Relaxed structures: Cmcm InVO4(010) on P63/mmc WS2(0001)

1 cell of InVO4(010) on 4 of WS2(0001), with [100] along [1-100]; the film is strained by −4.3% and −4.6% in the plane and +5.1% along its normal. The learned potential PET-MAD placed the film on the substrate, for up to three pairs of terminations. DFT then relaxed up to 6 Å on each side of the interface, with the rest of the substrate held and the rest of the film rigid, and the same atoms of each slab alone.

The interface (10 In, 40 O, 32 S, 10 V and 16 W atoms), relaxed in r2SCAN+rVV10:
108
Lattice="0 5.4861 0 -6.3348 0 0 0 0 60.48" pbc="T T F"
S -4.75 0.913 7.017
S -1.583 0.913 7.017
S -6.334 3.656 7.017
S -3.166 3.656 7.017
W -3.168 1.827 8.579
W -0.001 1.827 8.579
W -4.752 4.57 8.579
W -1.584 4.57 8.579
S -4.751 0.914 10.141
S -1.584 0.914 10.141
S -3.167 3.657 10.141
S 0 3.657 10.141
S -3.167 1.829 13.194
S 0 1.829 13.194
S -4.751 4.572 13.194
S -1.584 4.572 13.194
W -4.751 0.914 14.755
W -1.584 0.914 14.755
W -3.167 3.657 14.755
W 0 3.657 14.755
S -3.167 1.829 16.317
S 0 1.829 16.317
S -4.751 4.572 16.317
S -1.584 4.572 16.317
S -4.751 0.914 19.403
S -1.584 0.914 19.403
S -3.167 3.657 19.403
S 0 3.657 19.403
W -3.167 1.829 20.965
W 0 1.829 20.965
W -4.751 4.572 20.965
W -1.584 4.572 20.965
S -4.751 0.914 22.527
S -1.584 0.914 22.527
S -3.167 3.657 22.527
S 0 3.657 22.527
S -3.183 0.03 25.636
S -0.021 0.028 25.633
S -4.768 2.77 25.63
S -1.601 2.772 25.634
W -3.183 1.86 27.198
W -0.019 1.858 27.195
W -4.769 4.601 27.189
W -1.602 4.597 27.198
S -4.77 2.779 28.742
S -3.189 0.028 28.766
S -0.018 0.024 28.756
S -1.6 2.771 28.766
O -6.045 1.838 31.307
O -3.382 2.388 31.523
V -4.721 1.559 32.157
O -4.668 5.246 32.675
In -3.14 3.877 33.126
O -1.577 5.389 33.431
O -4.879 2.559 33.617
O -1.469 2.716 33.603
In -6.242 4.132 33.561
V -1.532 1.273 34.6
O -3.409 4.134 35.332
O -0.196 1.241 35.574
O -2.866 1.332 35.567
O -6.124 4.103 35.664
V -4.646 4.069 36.419
O -4.585 2.691 37.514
O -4.605 5.438 37.514
In -6.178 1.32 37.73
In -3.012 1.322 37.732
O -1.416 2.689 37.95
O -1.44 5.437 37.949
V -1.43 4.063 39.051
O -5.931 1.275 39.878
O -3.259 1.363 39.88
O -2.766 4.014 40.023
O -0.094 4.111 40.023
V -4.596 1.321 40.851
O -4.605 2.694 41.954
O -4.585 5.434 41.955
In -6.178 4.063 42.17
In -3.012 4.065 42.172
O -1.44 2.694 42.39
O -1.416 5.432 42.39
V -1.43 1.32 43.492
O -5.931 4.018 44.319
O -3.259 4.106 44.321
O -2.766 1.271 44.464
O -0.094 1.368 44.463
V -4.596 4.064 45.291
O -4.585 2.691 46.395
O -4.605 5.438 46.395
In -6.178 1.32 46.611
In -3.012 1.322 46.613
O -1.416 2.689 46.831
O -1.44 5.437 46.831
V -1.429 4.064 47.914
O -5.929 1.321 48.793
O -3.26 1.315 48.793
O -2.797 4.058 48.837
O -0.061 4.074 48.838
V -4.595 1.312 49.769
O -4.596 2.716 50.865
O -4.598 5.391 50.863
In -6.221 4.048 50.97
In -2.974 4.056 50.969
O -1.435 2.726 51.323
O -1.425 5.353 51.397
V -1.44 1.327 52.539
O -2.787 1.346 53.417
O -0.111 1.366 53.444

The strained slab of Cmcm InVO4(010) alone (10 In, 40 O and 10 V atoms), relaxed in r2SCAN+rVV10:
60
Lattice="0 5.4861 0 -6.3348 0 0 0 0 35.84" pbc="T T F"
O -5.961 1.806 6.776
O -3.337 2.415 7.14
V -4.698 1.584 7.717
O -4.65 5.285 8.302
In -3.148 3.891 8.764
O -1.582 5.422 9.066
O -4.919 2.598 9.17
O -1.464 2.75 9.242
In -6.24 4.188 9.193
V -1.528 1.305 10.233
O -3.419 4.141 10.96
O -0.191 1.257 11.206
O -2.864 1.354 11.201
O -6.126 4.114 11.296
V -4.651 4.08 12.053
O -4.588 2.703 13.148
O -4.608 5.449 13.148
In -6.181 1.331 13.364
In -3.014 1.334 13.366
O -1.419 2.701 13.584
O -1.442 5.449 13.584
V -1.433 4.075 14.685
O -5.934 1.286 15.512
O -3.261 1.375 15.514
O -2.768 4.026 15.657
O -0.097 4.123 15.657
V -4.598 1.333 16.485
O -4.608 2.706 17.588
O -4.588 5.446 17.589
In -6.181 4.074 17.805
In -3.014 4.077 17.806
O -1.442 2.706 18.024
O -1.419 5.444 18.024
V -1.433 1.332 19.125
O -5.934 4.03 19.953
O -3.261 4.118 19.955
O -2.768 1.283 20.098
O -0.097 1.38 20.097
V -4.598 4.076 20.925
O -4.588 2.703 22.029
O -4.608 5.449 22.029
In -6.181 1.331 22.245
In -3.014 1.334 22.247
O -1.419 2.701 22.465
O -1.442 5.449 22.465
V -1.431 4.076 23.548
O -5.932 1.333 24.427
O -3.263 1.327 24.427
O -2.8 4.069 24.471
O -0.064 4.085 24.472
V -4.598 1.324 25.403
O -4.598 2.728 26.499
O -4.601 5.403 26.497
In -6.224 4.06 26.604
In -2.976 4.067 26.603
O -1.438 2.738 26.957
O -1.428 5.364 27.031
V -1.442 1.339 28.173
O -2.789 1.358 29.051
O -0.113 1.377 29.078
